Relaxed structures from a DFT study of these cases:
- a 2-atom Mn cluster on monolayer h-BN
- a single Mn adatom on monolayer h-BN
- a 3-atom Mn cluster on monolayer h-BN
- a 4-atom Mn cluster on monolayer h-BN
- a 5-atom Mn cluster on monolayer h-BN
- a 6-atom Mn cluster on monolayer h-BN

They can include metastable forms and reference structures, such as a clean host or a free molecule. Learned potentials proposed many of the starting structures, and made any amorphous part.

A slab (B25MnN25, net moment 5 μB), relaxed in r2SCAN+rVV10:
51
Lattice="12.4975 0 0 6.2488 10.8232 0 0 0 18.5" pbc="T T F"
B -0.001 0 2.003
B 2.499 0 2
B 4.999 0 2
B 7.499 0 2.004
B 9.998 0 2.004
N 1.25 0.721 1.998
N 3.749 0.721 1.993
N 6.249 0.722 1.999
N 8.749 0.721 2.003
N 11.248 0.723 2.003
B 1.25 2.164 1.993
B 3.75 2.163 1.982
B 6.25 2.164 1.992
B 8.748 2.164 2.002
B 11.248 2.166 2.002
N 2.5 2.886 1.981
N 4.999 2.886 1.979
N 7.498 2.886 1.997
N 9.998 2.886 2.003
N 12.498 2.886 1.999
B 2.499 4.33 1.986
B 4.999 4.329 1.984
B 7.499 4.329 1.999
B 9.998 4.329 2.005
B 12.498 4.329 2.001
N 3.749 5.051 1.985
N 6.248 5.051 1.993
N 8.748 5.051 2.004
N 11.248 5.051 2.006
N 13.748 5.051 1.997
B 3.749 6.495 1.997
B 6.249 6.494 2.001
B 8.748 6.494 2.007
B 11.248 6.494 2.009
B 13.747 6.494 2.004
N 4.999 7.216 2.001
N 7.498 7.216 2.006
N 9.998 7.215 2.009
N 12.498 7.216 2.009
N 14.997 7.216 2.003
B 4.999 8.659 2.005
B 7.498 8.659 2.006
B 9.998 8.658 2.008
B 12.498 8.659 2.009
B 14.997 8.659 2.006
N 6.249 9.38 2.005
N 8.749 9.38 2.006
N 11.248 9.38 2.007
N 13.747 9.38 2.007
N 16.247 9.38 2.005
Mn 3.778 3.421 5.43

A slab (B25MnN25, net moment 5 μB), relaxed in r2SCAN+rVV10:
51
Lattice="12.4975 0 0 6.2488 10.8232 0 0 0 18.5" pbc="T T F"
B 0 0 2.008
B 2.5 0 2.007
B 4.999 -0.001 2.002
B 7.499 0 1.997
B 9.999 0 2.002
N 1.25 0.722 2.009
N 3.75 0.722 2.004
N 6.249 0.721 1.994
N 8.749 0.721 1.992
N 11.248 0.722 2.005
B 1.25 2.164 2.008
B 3.749 2.164 2.002
B 6.248 2.164 1.985
B 8.749 2.164 1.981
B 11.249 2.165 2
N 2.5 2.886 2.007
N 4.999 2.885 1.993
N 7.499 2.886 1.97
N 9.998 2.886 1.987
N 12.498 2.887 2.006
B 2.5 4.329 2.006
B 4.999 4.329 1.995
B 7.498 4.33 1.977
B 9.998 4.33 1.99
B 12.497 4.33 2.005
N 3.75 5.051 2.002
N 6.248 5.051 1.987
N 8.748 5.051 1.982
N 11.247 5.051 2
N 13.747 5.051 2.007
B 3.749 6.494 2.005
B 6.248 6.494 1.998
B 8.748 6.495 1.995
B 11.247 6.494 2.003
B 13.747 6.494 2.007
N 4.999 7.215 2.004
N 7.498 7.216 1.999
N 9.997 7.215 2.002
N 12.497 7.215 2.006
N 14.997 7.215 2.007
B 4.999 8.658 2.007
B 7.498 8.659 2.006
B 9.998 8.658 2.005
B 12.498 8.658 2.006
B 14.997 8.659 2.006
N 6.249 9.38 2.009
N 8.748 9.38 2.006
N 11.248 9.38 2.006
N 13.747 9.38 2.004
N 16.247 9.38 2.007
Mn 8.121 3.418 5.432

A slab (B25MnN25, net moment 5 μB), relaxed in PBEsol:
51
Lattice="12.5185 0 0 6.2592 10.8413 0 0 0 18.5311" pbc="T T F"
B -0.001 0 2.006
B 2.503 0 2.003
B 5.008 0 2.004
B 7.511 0 2.007
B 10.015 0 2.008
N 1.252 0.723 2.002
N 3.756 0.722 1.996
N 6.259 0.723 2.002
N 8.763 0.723 2.006
N 11.267 0.724 2.006
B 1.252 2.168 1.996
B 3.756 2.167 1.985
B 6.26 2.167 1.995
B 8.763 2.168 2.005
B 11.267 2.169 2.006
N 2.504 2.891 1.984
N 5.008 2.891 1.982
N 7.511 2.891 2.001
N 10.015 2.891 2.006
N 12.519 2.891 2.002
B 2.504 4.337 1.989
B 5.008 4.337 1.987
B 7.511 4.337 2.002
B 10.015 4.337 2.008
B 12.519 4.337 2.005
N 3.756 5.06 1.988
N 6.259 5.059 1.996
N 8.763 5.059 2.007
N 11.267 5.059 2.01
N 13.771 5.059 2.001
B 3.756 6.506 2
B 6.259 6.505 2.004
B 8.762 6.505 2.01
B 11.267 6.505 2.012
B 13.77 6.505 2.007
N 5.007 7.228 2.004
N 7.511 7.228 2.009
N 10.015 7.227 2.012
N 12.519 7.228 2.013
N 15.022 7.228 2.006
B 5.007 8.674 2.008
B 7.511 8.674 2.01
B 10.015 8.672 2.011
B 12.519 8.673 2.012
B 15.022 8.673 2.009
N 6.259 9.396 2.008
N 8.763 9.396 2.009
N 11.267 9.396 2.01
N 13.771 9.396 2.011
N 16.274 9.396 2.009
Mn 3.784 3.427 5.439

A slab (B25MnN25, net moment 5 μB), relaxed in rev-vdW-DF2:
51
Lattice="12.5465 0 0 6.2732 10.8656 0 0 0 18.5725" pbc="T T F"
B -0.001 0 2.011
B 2.509 0 2.008
B 5.019 0 2.008
B 7.528 0 2.012
B 10.038 0 2.012
N 1.254 0.724 2.006
N 3.764 0.724 2.001
N 6.273 0.724 2.007
N 8.783 0.724 2.01
N 11.292 0.725 2.01
B 1.254 2.172 2.001
B 3.764 2.172 1.99
B 6.274 2.172 2
B 8.783 2.173 2.009
B 11.292 2.174 2.01
N 2.51 2.897 1.988
N 5.019 2.897 1.987
N 7.528 2.897 2.005
N 10.037 2.897 2.011
N 12.547 2.898 2.006
B 2.509 4.346 1.994
B 5.019 4.346 1.992
B 7.528 4.346 2.006
B 10.037 4.346 2.013
B 12.547 4.346 2.009
N 3.764 5.071 1.992
N 6.273 5.07 2.001
N 8.782 5.07 2.012
N 11.292 5.07 2.014
N 13.802 5.071 2.005
B 3.764 6.521 2.004
B 6.273 6.519 2.009
B 8.782 6.519 2.015
B 11.292 6.519 2.016
B 13.801 6.519 2.012
N 5.018 7.244 2.009
N 7.527 7.244 2.014
N 10.037 7.243 2.017
N 12.547 7.244 2.017
N 15.056 7.244 2.011
B 5.018 8.693 2.012
B 7.528 8.693 2.014
B 10.037 8.692 2.016
B 12.547 8.693 2.016
B 15.056 8.693 2.014
N 6.273 9.417 2.013
N 8.783 9.417 2.014
N 11.292 9.417 2.015
N 13.801 9.417 2.015
N 16.31 9.417 2.013
Mn 3.793 3.434 5.451

A slab (B25Mn2N25, net moment 10 μB), relaxed in r2SCAN+rVV10:
52
Lattice="12.4975 0 0 6.2488 10.8232 0 0 0 18.5" pbc="T T F"
B 7.498 0 1.925
N 6.25 0.722 1.929
N 8.748 0.722 1.928
B 6.249 2.165 1.938
B 8.748 2.165 1.937
N 4.999 2.886 1.949
N 7.499 2.886 1.938
N 9.998 2.886 1.949
B 12.501 8.657 1.948
B 14.994 8.657 1.947
N 13.747 9.38 1.927
B 5.003 0.001 1.958
B 9.994 0.001 1.956
N 3.751 0.723 1.985
N 11.246 0.723 1.984
B 1.25 2.166 2.004
B 3.75 2.168 1.97
B 11.247 2.168 1.97
N 2.499 2.886 1.983
N 12.498 2.886 1.983
B 2.499 4.33 1.979
B 4.999 4.329 1.969
B 7.499 4.328 1.968
B 9.998 4.329 1.969
B 12.498 4.33 1.979
N 6.248 5.049 1.982
N 8.749 5.049 1.982
N 3.749 5.05 1.98
N 11.248 5.05 1.98
N 13.747 5.05 1.978
B 3.748 6.493 1.996
B 11.249 6.493 1.997
B 13.747 6.493 1.97
N 4.998 7.214 2.045
N 9.999 7.214 2.046
N 12.498 7.215 1.969
N 14.997 7.215 1.968
B 17.483 8.658 2.05
N 11.252 9.382 1.958
N 16.242 9.381 1.956
B 2.505 0.007 2.063
B 12.492 0.007 2.062
N 1.25 0.72 2.054
B 6.254 6.489 2.053
B 8.744 6.489 2.053
N 7.499 7.202 2.132
B 10.011 8.658 2.052
N 6.232 9.387 2.171
N 8.765 9.387 2.173
B 7.498 8.65 2.356
Mn 6.19 9.02 4.594
Mn 8.803 9.025 4.596

A slab (B25Mn2N25, net moment 10 μB), relaxed in r2SCAN+rVV10:
52
Lattice="12.4975 0 0 6.2488 10.8232 0 0 0 18.5" pbc="T T F"
B 0 0.001 2.01
B 2.499 0 2.002
B 4.999 0 2
B 7.499 -0.001 2.005
B 9.998 0 2.013
N 1.25 0.722 2.008
N 3.749 0.722 2
N 6.249 0.721 1.997
N 8.748 0.721 2.005
N 11.248 0.722 2.013
B 1.249 2.164 2.009
B 3.748 2.164 1.999
B 6.249 2.163 1.989
B 8.749 2.163 2
B 11.248 2.164 2.012
N 2.499 2.886 2.002
N 4.999 2.886 1.987
N 7.498 2.884 1.979
N 9.998 2.886 2.005
N 12.498 2.886 2.011
B 2.498 4.329 2.001
B 4.994 4.327 1.989
B 7.5 4.323 2.004
B 10.002 4.327 1.998
B 12.498 4.329 2.007
N 3.749 5.051 1.99
N 6.248 5.051 2.004
N 8.749 5.051 1.995
N 11.248 5.051 1.999
N 13.747 5.051 2.005
B 3.749 6.495 2.002
B 6.248 6.499 1.996
B 8.748 6.498 1.975
B 11.248 6.494 1.996
B 13.747 6.494 2.007
N 4.999 7.216 2.002
N 7.499 7.217 1.97
N 9.998 7.216 1.98
N 12.497 7.215 2.004
N 14.997 7.215 2.008
B 4.999 8.661 2.009
B 7.499 8.661 1.99
B 9.999 8.66 1.991
B 12.498 8.658 2.004
B 14.997 8.659 2.012
N 6.249 9.381 2.003
N 8.749 9.38 1.993
N 11.248 9.38 1.999
N 13.747 9.38 2.009
N 16.247 9.38 2.013
Mn 5.976 4.858 5.007
Mn 8.481 5.502 5.068

A slab (B25Mn2N25, net moment 2 μB), relaxed in r2SCAN+rVV10:
52
Lattice="12.4975 0 0 6.2488 10.8232 0 0 0 18.5" pbc="T T F"
N 6.243 5.048 1.908
N 8.754 5.048 1.909
N 7.499 7.221 1.911
B 2.5 0.001 2.019
B 4.999 0 2.019
B 9.998 0 2.021
B 12.497 0.001 2.02
N 1.25 0.722 2.024
N 3.749 0.722 2.021
N 6.248 0.718 2.016
N 8.749 0.718 2.017
N 11.248 0.722 2.023
B 1.25 2.165 2.025
B 3.748 2.163 2.016
B 6.248 2.158 2
B 8.749 2.158 2.001
B 11.249 2.163 2.018
N 2.499 2.886 2.021
N 4.998 2.884 1.998
N 7.498 2.87 1.982
N 9.999 2.884 2.001
N 12.498 2.886 2.023
B 2.498 4.329 2.016
B 4.989 4.323 1.981
B 7.498 4.309 1.951
B 10.008 4.323 1.983
B 12.499 4.329 2.018
N 3.747 5.051 1.999
N 11.251 5.051 2.001
N 13.747 5.051 2.021
B 6.231 6.504 1.953
B 8.766 6.504 1.954
B 11.254 6.497 2.001
B 13.747 6.494 2.019
B 16.241 6.496 2.001
N 4.985 7.224 1.984
N 10.013 7.224 1.984
N 12.501 7.217 2.016
N 14.994 7.217 2.016
B 7.498 8.67 1.985
B 10.003 8.662 2.002
B 12.499 8.659 2.019
B 14.996 8.659 2.02
B 17.491 8.662 2.003
N 6.247 9.382 2.003
N 8.75 9.382 2.003
N 11.251 9.382 2.016
N 13.747 9.38 2.023
N 16.244 9.382 2.018
B 13.747 10.822 2.019
Mn 7.496 5.769 3.686
Mn 7.494 5.769 5.912

A slab (B25Mn2N25, net moment 10 μB), relaxed in PBEsol:
52
Lattice="12.5185 0 0 6.2592 10.8413 0 0 0 18.5311" pbc="T T F"
B 7.511 0 1.929
N 6.26 0.724 1.931
N 8.762 0.724 1.931
B 6.26 2.169 1.935
B 8.762 2.169 1.934
N 5.008 2.891 1.944
N 7.511 2.891 1.933
N 10.015 2.891 1.944
N 13.77 9.396 1.931
B 5.012 0.002 1.967
B 10.011 0.001 1.967
N 3.758 0.725 1.992
N 11.264 0.725 1.992
B 1.252 2.17 2.002
B 3.757 2.171 1.969
B 11.265 2.171 1.969
N 2.504 2.89 1.977
N 12.519 2.89 1.977
B 2.503 4.336 1.97
B 5.007 4.336 1.963
B 7.511 4.335 1.963
B 10.015 4.336 1.963
B 12.519 4.337 1.97
N 3.755 5.058 1.974
N 6.259 5.057 1.979
N 8.763 5.057 1.979
N 11.267 5.058 1.973
N 13.77 5.058 1.968
B 3.753 6.503 1.999
B 11.269 6.503 1.998
B 13.77 6.504 1.966
N 12.519 7.227 1.969
N 15.022 7.227 1.969
B 12.522 8.672 1.955
B 15.019 8.672 1.955
N 11.273 9.398 1.974
N 16.267 9.398 1.975
B 2.51 0.009 2.071
B 12.512 0.009 2.071
N 1.252 0.723 2.063
B 6.262 6.499 2.062
B 8.76 6.499 2.062
N 5.005 7.225 2.06
N 7.511 7.214 2.149
N 10.017 7.225 2.06
B 10.032 8.673 2.08
B 17.509 8.673 2.08
N 6.243 9.404 2.177
N 8.78 9.404 2.178
B 7.511 8.668 2.376
Mn 6.233 8.865 4.482
Mn 8.791 8.878 4.481

A slab (B25Mn2N25, net moment 10 μB), relaxed in rev-vdW-DF2:
52
Lattice="12.5465 0 0 6.2732 10.8656 0 0 0 18.5725" pbc="T T F"
B 2.511 0.003 2.008
B 5.02 0 1.996
B 7.528 0 1.996
B 10.035 0 1.998
B 12.544 0.004 2.009
N 1.255 0.723 2.013
N 3.764 0.725 2.002
N 6.273 0.725 1.996
N 8.782 0.725 1.997
N 11.291 0.725 2.002
B 1.255 2.174 2.013
B 3.764 2.175 2.007
B 6.273 2.173 2.002
B 8.783 2.173 2.002
B 11.292 2.175 2.006
N 2.509 2.898 2.012
N 5.018 2.898 2.005
N 7.528 2.897 2.003
N 10.038 2.897 2.004
N 12.547 2.898 2.011
B 2.509 4.347 2.013
B 5.018 4.346 2.009
B 7.528 4.345 2.007
B 10.039 4.346 2.007
B 12.548 4.347 2.012
N 3.763 5.071 2.012
N 6.273 5.069 2.008
N 8.783 5.069 2.005
N 11.293 5.071 2.009
N 13.801 5.072 2.013
B 3.762 6.519 2.012
B 6.273 6.517 2.016
B 8.784 6.516 2.013
B 11.294 6.519 2.008
B 13.801 6.52 2.009
N 5.018 7.243 2.015
N 7.528 7.24 2.022
N 10.038 7.243 2.009
N 12.547 7.244 2.003
N 15.056 7.244 2.006
B 10.043 8.691 2.01
B 12.548 8.693 1.995
B 15.054 8.693 1.997
B 17.559 8.691 2.012
N 6.27 9.418 2.027
N 8.786 9.418 2.025
N 11.293 9.417 1.988
N 13.801 9.418 1.993
N 16.309 9.417 1.991
B 7.528 8.688 2.063
Mn 8.839 9.037 4.919
Mn 6.229 9.066 4.93

A slab (B25Mn2N25, net moment 2 μB), relaxed in PBEsol:
52
Lattice="12.5185 0 0 6.2592 10.8413 0 0 0 18.5311" pbc="T T F"
N 6.255 5.057 1.95
N 8.767 5.057 1.946
B 2.504 0.002 2.016
B 5.007 0 2.012
B 10.015 0 2.012
B 12.518 0.002 2.016
N 1.252 0.723 2.019
N 3.755 0.723 2.016
N 6.258 0.719 2.009
N 8.764 0.719 2.008
N 11.267 0.723 2.016
B 1.252 2.168 2.021
B 3.754 2.167 2.017
B 6.259 2.161 2.003
B 8.763 2.161 2.003
B 11.268 2.167 2.016
N 2.503 2.891 2.021
N 5.006 2.889 2.009
N 7.511 2.871 1.993
N 10.016 2.889 2.007
N 12.519 2.891 2.02
B 4.995 4.33 2.001
B 7.511 4.312 1.986
B 10.027 4.33 1.999
B 12.52 4.336 2.016
B 15.02 4.336 2.017
N 3.753 5.06 2.008
N 11.27 5.06 2.006
N 13.77 5.059 2.016
B 6.238 6.517 1.986
B 8.784 6.517 1.985
B 11.274 6.508 2
B 13.77 6.505 2.01
B 16.267 6.508 2.002
N 4.99 7.238 1.99
N 7.511 7.232 1.951
N 10.033 7.238 1.988
N 12.522 7.229 2.005
N 15.018 7.229 2.006
B 7.511 8.687 2.002
B 10.021 8.677 2.002
B 12.52 8.674 2.007
B 15.021 8.674 2.007
B 17.52 8.677 2.003
N 6.258 9.398 2.007
N 8.765 9.398 2.007
N 11.27 9.399 2.006
N 13.77 9.396 2.008
N 16.271 9.399 2.007
B 13.77 10.84 2.009
Mn 7.52 5.787 3.646
Mn 7.546 5.804 5.713

A slab (B25Mn2N25, net moment 2 μB), relaxed in rev-vdW-DF2:
52
Lattice="12.5465 0 0 6.2732 10.8656 0 0 0 18.5725" pbc="T T F"
N 6.269 5.068 1.938
N 8.787 5.068 1.937
N 7.528 7.248 1.938
B 0 0.002 2.026
B 2.51 0.002 2.026
B 5.019 0 2.022
B 10.037 0 2.021
N 1.255 0.725 2.031
N 3.764 0.724 2.027
N 6.273 0.721 2.016
N 8.783 0.721 2.016
N 11.292 0.724 2.026
B 1.255 2.173 2.033
B 3.763 2.172 2.025
B 6.273 2.166 2.005
B 8.783 2.166 2.005
B 11.293 2.172 2.025
N 2.509 2.897 2.031
N 5.018 2.895 2.009
N 7.528 2.879 1.987
N 10.038 2.895 2.009
N 12.547 2.897 2.031
B 5.008 4.34 1.997
B 7.528 4.324 1.974
B 10.048 4.34 1.997
B 12.548 4.346 2.025
B 15.054 4.346 2.025
N 3.761 5.071 2.01
N 11.294 5.071 2.01
N 13.801 5.071 2.027
B 6.254 6.53 1.974
B 8.802 6.53 1.974
B 11.298 6.522 2.006
B 13.801 6.519 2.022
B 16.304 6.523 2.006
N 12.55 7.245 2.017
N 15.052 7.245 2.017
N 5.003 7.253 1.989
N 10.053 7.253 1.989
B 7.528 8.705 1.999
B 10.043 8.696 2.007
B 12.548 8.693 2.019
B 15.054 8.693 2.019
B 17.559 8.696 2.007
N 6.272 9.419 2.012
N 8.784 9.419 2.012
N 11.295 9.419 2.018
N 13.801 9.417 2.02
N 16.308 9.419 2.017
B 13.801 10.864 2.018
Mn 7.529 5.79 3.688
Mn 7.53 5.772 5.798

A slab (B25Mn3N25, net moment 15 μB), relaxed in r2SCAN+rVV10:
53
Lattice="12.4975 0 0 6.2488 10.8232 0 0 0 18.5" pbc="T T F"
B 0.003 0.002 1.97
B 2.501 0 1.994
B 4.999 -0.001 2.016
N 1.251 0.722 1.961
N 3.75 0.721 2.006
N 6.249 0.721 2.012
N 8.749 0.722 1.986
N 11.248 0.722 1.961
B 1.253 2.164 1.982
B 3.75 2.164 2.009
B 6.249 2.164 2.011
B 8.747 2.168 1.98
B 11.245 2.167 1.969
N 2.5 2.886 2
N 5 2.886 2.015
N 7.498 2.886 1.998
N 9.997 2.888 1.959
N 12.497 2.886 1.987
B 2.499 4.329 2.012
B 4.999 4.329 2.017
B 7.499 4.33 2.008
B 9.998 4.331 1.992
B 12.497 4.332 2.004
N 3.749 5.051 2.016
N 6.249 5.051 2.015
N 8.748 5.051 2.005
N 11.248 5.051 2.006
N 13.747 5.051 2.013
B 3.748 6.494 2.009
B 6.249 6.494 2.012
B 8.749 6.494 2.016
B 11.248 6.495 2.019
B 13.747 6.494 2.016
N 4.999 7.215 1.999
N 7.499 7.216 2.012
N 9.998 7.216 2.02
N 12.497 7.215 2.02
N 14.996 7.215 2.006
B 4.997 8.656 1.981
B 7.501 8.657 2.004
B 9.998 8.658 2.019
B 12.497 8.658 2.019
B 14.996 8.657 1.993
N 6.249 9.381 1.987
N 8.749 9.38 2.006
N 11.248 9.38 2.02
N 13.747 9.38 2.006
N 16.246 9.379 1.96
B 13.745 10.821 2.004
B 16.246 10.819 1.969
Mn 9.634 0.826 5.19
Mn 12.126 2.072 5.193
Mn 18.208 10.115 5.196

A slab (B25Mn3N25, net moment 15 μB), relaxed in r2SCAN+rVV10:
53
Lattice="12.4975 0 0 6.2488 10.8232 0 0 0 18.5" pbc="T T F"
B 2.501 -0.001 2.006
B 4.998 -0.001 2.005
N 1.251 0.721 1.994
N 3.749 0.722 2.007
N 6.248 0.721 1.993
N 8.747 0.721 1.993
N 11.249 0.721 1.994
B 1.252 2.165 1.996
B 3.749 2.165 2.007
B 6.247 2.165 1.994
B 8.743 2.167 1.996
B 11.252 2.167 1.997
N 2.5 2.886 2.005
N 4.999 2.886 2.004
N 7.497 2.887 1.981
N 9.998 2.888 1.994
N 12.499 2.887 1.983
B 2.499 4.329 2.009
B 4.999 4.329 2.008
B 7.497 4.331 1.996
B 9.998 4.335 1.991
B 12.499 4.33 1.996
N 3.749 5.051 2.011
N 6.249 5.051 2.004
N 8.748 5.052 1.994
N 11.248 5.051 1.995
N 13.747 5.051 2.004
B 3.749 6.494 2.008
B 6.249 6.494 2.008
B 8.748 6.496 2.007
B 11.248 6.495 2.006
B 13.747 6.494 2.007
N 4.999 7.215 2.004
N 7.499 7.216 2.007
N 9.998 7.216 2.009
N 12.497 7.215 2.007
N 14.997 7.215 2.004
B 4.999 8.657 1.995
B 7.5 8.658 2.006
B 9.998 8.659 2.012
B 12.496 8.658 2.006
B 14.997 8.656 1.995
N 6.249 9.38 1.994
N 8.749 9.38 2.009
N 11.248 9.38 2.008
N 13.747 9.379 1.993
N 16.247 9.379 1.981
B 6.254 10.82 1.99
B 13.742 10.82 1.989
B 16.247 10.818 1.996
Mn 11.374 0.622 5.084
Mn 8.598 0.655 5.083
Mn 10.013 3.043 5.086

A slab (B25Mn3N25, net moment 15 μB), relaxed in r2SCAN+rVV10:
53
Lattice="12.4975 0 0 6.2488 10.8232 0 0 0 18.5" pbc="T T F"
B 7.5 -0.001 2.007
B 9.996 -0.001 2.007
N 1.248 0.721 1.999
N 3.751 0.721 1.996
N 6.249 0.722 1.995
N 8.748 0.721 2.008
N 11.247 0.722 1.994
B 3.754 2.167 1.996
B 6.25 2.165 1.995
B 8.748 2.165 2.009
B 11.246 2.165 1.997
B 13.743 2.167 1.998
N 2.5 2.888 1.995
N 5 2.887 1.98
N 7.499 2.886 2.004
N 9.998 2.886 2.006
N 12.496 2.887 1.982
B 5.001 4.33 1.993
B 7.499 4.329 2.007
B 9.998 4.329 2.009
B 12.496 4.33 1.996
B 14.997 4.335 1.988
N 3.75 5.051 1.991
N 6.249 5.051 2.002
N 8.748 5.051 2.01
N 11.248 5.051 2.005
N 13.747 5.051 1.992
B 3.749 6.495 2.004
B 6.249 6.494 2.006
B 8.748 6.494 2.008
B 11.248 6.494 2.007
B 13.747 6.496 2.005
N 4.999 7.215 2.006
N 7.498 7.215 2.004
N 9.998 7.215 2.003
N 12.498 7.215 2.006
N 14.997 7.216 2.008
B 4.998 8.658 2.005
B 7.498 8.657 1.996
B 9.999 8.657 1.996
B 12.499 8.658 2.006
B 14.997 8.659 2.011
N 6.249 9.379 1.993
N 8.748 9.379 1.983
N 11.248 9.38 1.995
N 13.747 9.38 2.009
N 16.247 9.38 2.009
B 8.749 10.818 1.999
B 11.253 10.82 1.992
B 18.741 10.82 1.991
Mn 1.044 0.692 5.079
Mn 3.82 0.658 5.136
Mn 2.464 3.08 5.094

A slab (B25Mn3N25, net moment 5 μB), relaxed in r2SCAN+rVV10:
53
Lattice="12.4975 0 0 6.2488 10.8232 0 0 0 18.5" pbc="T T F"
B 5 0 1.994
B 7.497 -0.001 1.989
N 1.25 0.72 2.018
N 3.75 0.721 2
N 6.249 0.721 1.989
N 8.748 0.721 1.992
N 11.247 0.719 2.011
B 3.753 2.163 2
B 6.248 2.164 1.99
B 8.744 2.163 1.996
N 2.501 2.886 2.006
N 4.999 2.886 1.989
N 7.498 2.886 1.988
N 9.996 2.886 2.005
B 2.503 4.331 1.998
B 5 4.329 1.991
B 7.498 4.329 1.993
B 9.995 4.331 2.003
B 12.498 4.351 2.046
N 3.749 5.051 1.987
N 6.249 5.05 1.991
N 8.749 5.05 1.992
N 11.247 5.053 1.985
N 13.749 5.053 1.984
B 3.75 6.494 1.985
B 6.249 6.494 1.993
B 8.748 6.494 1.991
B 11.247 6.499 1.982
B 13.748 6.499 1.978
N 4.999 7.215 1.988
N 7.499 7.215 1.992
N 9.998 7.216 1.983
N 12.498 7.216 1.979
N 14.997 7.216 1.975
B 4.999 8.658 1.992
B 7.499 8.658 1.997
B 9.998 8.659 1.989
B 12.498 8.66 1.984
B 14.997 8.659 1.981
N 6.249 9.38 1.998
N 8.749 9.38 1.993
N 11.248 9.38 1.988
N 13.747 9.38 1.982
N 16.246 9.379 1.984
B 6.249 10.819 2.015
B 8.751 10.821 2.005
B 16.243 10.82 1.995
B 1.268 2.154 2.078
B 11.23 2.154 2.064
N 12.496 2.888 2.174
Mn 12.462 2.975 4.446
Mn 13.683 2.585 6.638
Mn 11.6 3.978 6.614

A slab (B25Mn3N25, net moment 15 μB), relaxed in r2SCAN+rVV10:
53
Lattice="12.4975 0 0 6.2488 10.8232 0 0 0 18.5" pbc="T T F"
B 0 0 2.009
B 2.5 0 2.008
B 4.998 0.001 1.994
B 7.499 0.006 1.986
B 10 0.001 1.994
N 1.25 0.722 2.01
N 3.75 0.722 2.004
N 6.249 0.722 1.994
N 8.749 0.723 1.99
N 11.248 0.722 2.002
B 1.25 2.164 2.007
B 3.75 2.165 2.007
B 6.249 2.167 2.008
B 8.749 2.166 2.007
B 11.248 2.165 2.008
N 2.5 2.886 2.002
N 4.999 2.887 2.008
N 7.499 2.887 2.011
N 9.998 2.886 2.01
N 12.498 2.886 2.004
B 2.5 4.327 1.992
B 5 4.329 2.006
B 7.498 4.329 2.015
B 9.997 4.328 2.011
B 12.498 4.327 1.995
N 13.747 5.049 1.976
N 3.749 5.051 1.992
N 6.249 5.051 2.01
N 8.748 5.051 2.013
N 11.248 5.05 1.998
B 3.753 6.491 1.988
B 6.25 6.493 2.008
B 8.747 6.493 2.011
B 11.242 6.49 1.992
B 13.748 6.488 1.991
N 4.999 7.215 1.994
N 7.498 7.215 2.012
N 9.997 7.215 1.996
N 12.496 7.214 1.994
N 14.998 7.214 1.986
B 5 8.659 1.998
B 7.498 8.659 2.011
B 9.996 8.659 1.995
B 12.493 8.662 1.994
B 15.001 8.66 1.994
N 6.249 9.38 2.007
N 8.748 9.38 2.005
N 11.246 9.381 1.976
N 13.747 9.382 1.99
N 16.247 9.381 1.984
Mn 12.225 7.196 5.022
Mn 13.588 9.611 5.036
Mn 14.999 7.228 5.142

A slab (B25Mn3N25, net moment 15 μB), relaxed in PBEsol:
53
Lattice="12.5185 0 0 6.2592 10.8413 0 0 0 18.5311" pbc="T T F"
B 2.506 0 2.007
B 5.006 0 2.006
N 1.253 0.723 2
N 3.756 0.723 2.006
N 6.259 0.723 1.999
N 8.762 0.722 2.002
N 11.268 0.722 2.003
B 1.254 2.169 2.001
B 3.756 2.169 2.006
B 6.257 2.169 2.001
B 8.758 2.171 2.01
B 11.271 2.171 2.01
N 2.504 2.891 2.004
N 5.007 2.891 2.003
N 7.509 2.892 1.992
N 10.014 2.893 2.003
N 12.52 2.891 1.992
B 2.504 4.337 2.006
B 5.007 4.337 2.006
B 7.509 4.338 2.001
B 10.014 4.342 2.001
B 12.519 4.338 2.001
N 3.755 5.059 2.007
N 6.259 5.06 2.004
N 8.762 5.06 2
N 11.267 5.06 2
N 13.77 5.059 2.004
B 3.756 6.504 2.006
B 6.259 6.505 2.006
B 8.762 6.507 2.007
B 11.266 6.506 2.007
B 13.77 6.505 2.006
N 5.007 7.227 2.003
N 7.511 7.228 2.006
N 10.015 7.228 2.008
N 12.518 7.227 2.006
N 15.022 7.227 2.003
B 5.008 8.671 2.001
B 7.513 8.673 2.007
B 10.015 8.673 2.01
B 12.517 8.672 2.006
B 15.022 8.671 2.001
N 6.26 9.395 2
N 8.764 9.396 2.008
N 11.267 9.396 2.007
N 13.77 9.395 1.999
N 16.274 9.394 1.991
B 6.264 10.839 2.001
B 13.766 10.838 2
B 16.274 10.836 2.01
Mn 8.664 0.68 5.032
Mn 11.35 0.657 5.033
Mn 10.028 2.994 5.035

A slab (B25Mn3N25, net moment 15 μB), relaxed in rev-vdW-DF2:
53
Lattice="12.5465 0 0 6.2732 10.8656 0 0 0 18.5725" pbc="T T F"
B 2.51 -0.001 2.015
B 5.017 -0.001 2.015
N 1.255 0.724 2.003
N 3.764 0.724 2.016
N 6.272 0.724 2.001
N 8.781 0.724 1.996
N 11.293 0.724 1.997
B 1.256 2.173 2.004
B 3.764 2.172 2.017
B 6.272 2.174 2.003
B 8.779 2.175 1.997
B 11.296 2.175 1.998
N 2.509 2.897 2.013
N 5.018 2.897 2.013
N 7.527 2.898 1.988
N 10.037 2.899 1.997
N 12.547 2.898 1.989
B 2.51 4.346 2.017
B 5.019 4.346 2.017
B 7.527 4.347 2.004
B 12.548 4.348 2.004
B 10.038 4.352 1.998
N 3.764 5.071 2.019
N 6.273 5.071 2.013
N 8.783 5.071 2.003
N 11.292 5.071 2.003
N 13.802 5.071 2.013
B 3.764 6.519 2.017
B 6.273 6.519 2.017
B 8.783 6.521 2.016
B 11.292 6.521 2.015
B 13.801 6.52 2.017
N 5.019 7.243 2.013
N 7.528 7.243 2.017
N 10.037 7.244 2.019
N 12.546 7.244 2.016
N 15.056 7.244 2.013
B 5.019 8.691 2.003
B 7.529 8.691 2.015
B 10.037 8.692 2.022
B 12.545 8.692 2.015
B 15.055 8.691 2.003
N 6.274 9.416 2.002
N 8.782 9.416 2.018
N 11.291 9.417 2.018
N 13.801 9.417 2.001
N 16.311 9.416 1.988
B 6.278 10.863 1.998
B 13.796 10.863 1.997
B 16.31 10.861 1.997
Mn 11.405 0.637 5.159
Mn 8.65 0.666 5.158
Mn 10.052 3.037 5.161
